Relaxed structures from a DFT study of these cases:
- Hf in place of one Nb atom in the top plane of the Nb(110) surface
- Hf in place of one Nb atom 2.2 Å below the Nb(110) surface
- Hf in place of one Nb atom 4.6 Å below the Nb(110) surface

They can include metastable forms, forms that only their symmetry keeps from distorting, and reference structures, such as a clean host or a free molecule. Many lattices were held, and may come from another functional. Learned potentials proposed many of the starting structures, and made any amorphous part.

A slab (1 Hf and 47 Nb atoms), relaxed in rev-vdW-DF2 with the first 16 atoms held:
48
Lattice="8.0564 0 0 -2.6855 7.5957 0 0 0 25.1" pbc="T T F"
Nb 4.028 0 5.5
Nb 6.714 0.949 5.5
Nb 1.343 1.899 5.5
Nb 4.028 2.848 5.5
Nb -1.343 3.798 5.5
Nb 1.343 4.747 5.5
Nb 4.028 5.697 5.5
Nb -1.343 6.646 5.5
Nb 0 0 7.826
Nb 2.686 0.949 7.826
Nb 5.371 1.899 7.826
Nb 0 2.848 7.826
Nb 2.686 3.798 7.826
Nb 5.371 4.747 7.826
Nb 0 5.697 7.826
Nb 2.686 6.646 7.826
Nb -1.343 3.796 10.146
Nb 1.343 7.594 10.146
Nb 6.715 0.947 10.152
Nb 1.341 1.894 10.152
Nb 4.028 2.847 10.152
Nb 1.344 4.745 10.151
Nb 4.031 5.698 10.152
Nb -1.344 6.645 10.152
Nb 2.682 0.944 12.478
Nb 5.368 1.897 12.467
Nb 0.003 2.839 12.478
Nb 2.687 3.793 12.461
Nb 5.37 4.747 12.477
Nb 0.005 5.689 12.467
Nb 2.692 6.642 12.477
Nb -2.684 7.591 12.497
Nb 6.711 0.947 14.81
Nb 1.339 1.882 14.825
Nb 4.032 2.841 14.794
Nb -1.34 3.791 14.791
Nb 1.345 4.741 14.794
Nb 4.038 5.699 14.825
Nb -1.333 6.635 14.81
Nb 1.346 7.589 14.791
Nb 2.76 0.984 17.045
Nb 5.397 1.874 17.049
Nb 0.022 2.921 17.044
Nb 5.358 4.657 17.043
Nb -0.019 5.704 17.049
Nb 2.618 6.595 17.044
Nb 2.689 3.788 17.058
Hf -2.682 7.587 17.213

A slab (1 Hf and 47 Nb atoms), relaxed in rev-vdW-DF2 with the first 16 atoms held:
48
Lattice="8.0564 0 0 -2.6855 7.5957 0 0 0 25.1" pbc="T T F"
Nb 4.028 0 5.5
Nb 6.714 0.949 5.5
Nb 1.343 1.899 5.5
Nb 4.028 2.848 5.5
Nb -1.343 3.798 5.5
Nb 1.343 4.747 5.5
Nb 4.028 5.697 5.5
Nb -1.343 6.646 5.5
Nb 0 0 7.826
Nb 2.686 0.949 7.826
Nb 5.371 1.899 7.826
Nb 0 2.848 7.826
Nb 2.686 3.798 7.826
Nb 5.371 4.747 7.826
Nb 0 5.697 7.826
Nb 2.686 6.646 7.826
Nb 4.024 0.003 10.146
Nb -1.337 3.794 10.146
Nb 4.029 5.696 10.147
Nb 6.718 0.95 10.159
Nb 1.343 1.899 10.158
Nb 4.025 2.846 10.158
Nb 1.343 4.743 10.159
Nb -1.342 6.65 10.159
Nb 5.399 4.726 12.436
Nb 2.66 6.663 12.436
Nb 2.675 0.955 12.496
Nb 5.372 1.897 12.483
Nb 0.012 2.838 12.496
Nb 2.702 3.818 12.498
Nb 0.001 5.695 12.483
Nb 5.357 7.572 12.498
Nb 6.717 0.984 14.832
Nb 1.344 1.897 14.838
Nb 4.027 2.809 14.832
Nb 6.699 3.806 14.832
Nb 1.31 4.73 14.832
Hf 4.029 5.694 14.825
Nb -1.308 6.658 14.832
Nb 1.359 7.582 14.832
Nb 2.68 0.954 17.083
Nb 5.371 1.897 17.101
Nb 0.008 2.844 17.083
Nb 2.708 3.828 17.056
Nb 5.425 4.708 17.137
Nb 0 5.695 17.102
Nb 2.632 6.683 17.136
Nb 5.348 7.561 17.056

A slab (1 Hf and 47 Nb atoms), relaxed in rev-vdW-DF2 with the first 16 atoms held:
48
Lattice="8.0564 0 0 -2.6855 7.5957 0 0 0 25.1" pbc="T T F"
Nb 4.028 0 5.5
Nb 6.714 0.949 5.5
Nb 1.343 1.899 5.5
Nb 4.028 2.848 5.5
Nb -1.343 3.798 5.5
Nb 1.343 4.747 5.5
Nb 4.028 5.697 5.5
Nb -1.343 6.646 5.5
Nb 0 0 7.826
Nb 2.686 0.949 7.826
Nb 5.371 1.899 7.826
Nb 0 2.848 7.826
Nb 2.686 3.798 7.826
Nb 5.371 4.747 7.826
Nb 0 5.697 7.826
Nb 2.686 6.646 7.826
Nb 6.736 0.934 10.117
Nb 4.007 2.863 10.117
Nb 4.036 0.011 10.166
Nb 1.343 1.899 10.155
Nb 6.707 3.787 10.166
Nb 1.339 4.75 10.16
Nb 4.029 5.697 10.155
Nb -1.338 6.643 10.16
Nb 8.028 0.019 12.501
Nb 2.64 0.92 12.501
Hf 5.372 1.897 12.51
Nb 0.048 2.874 12.501
Nb 2.716 3.775 12.501
Nb 5.383 4.799 12.502
Nb 0.001 5.695 12.493
Nb 2.675 6.591 12.501
Nb 4.036 0.006 14.835
Nb 1.344 1.895 14.85
Nb 6.709 3.785 14.836
Nb 1.338 4.748 14.846
Nb 4.029 5.693 14.85
Nb -1.336 6.639 14.846
Nb 6.736 0.931 14.891
Nb 4.008 2.86 14.892
Nb 2.684 0.935 17.089
Nb 5.372 1.895 17.103
Nb 0.004 2.855 17.089
Nb 2.685 3.795 17.112
Nb 5.381 4.749 17.089
Nb 0.001 5.693 17.098
Nb 2.678 6.636 17.088
Nb -2.682 7.59 17.113
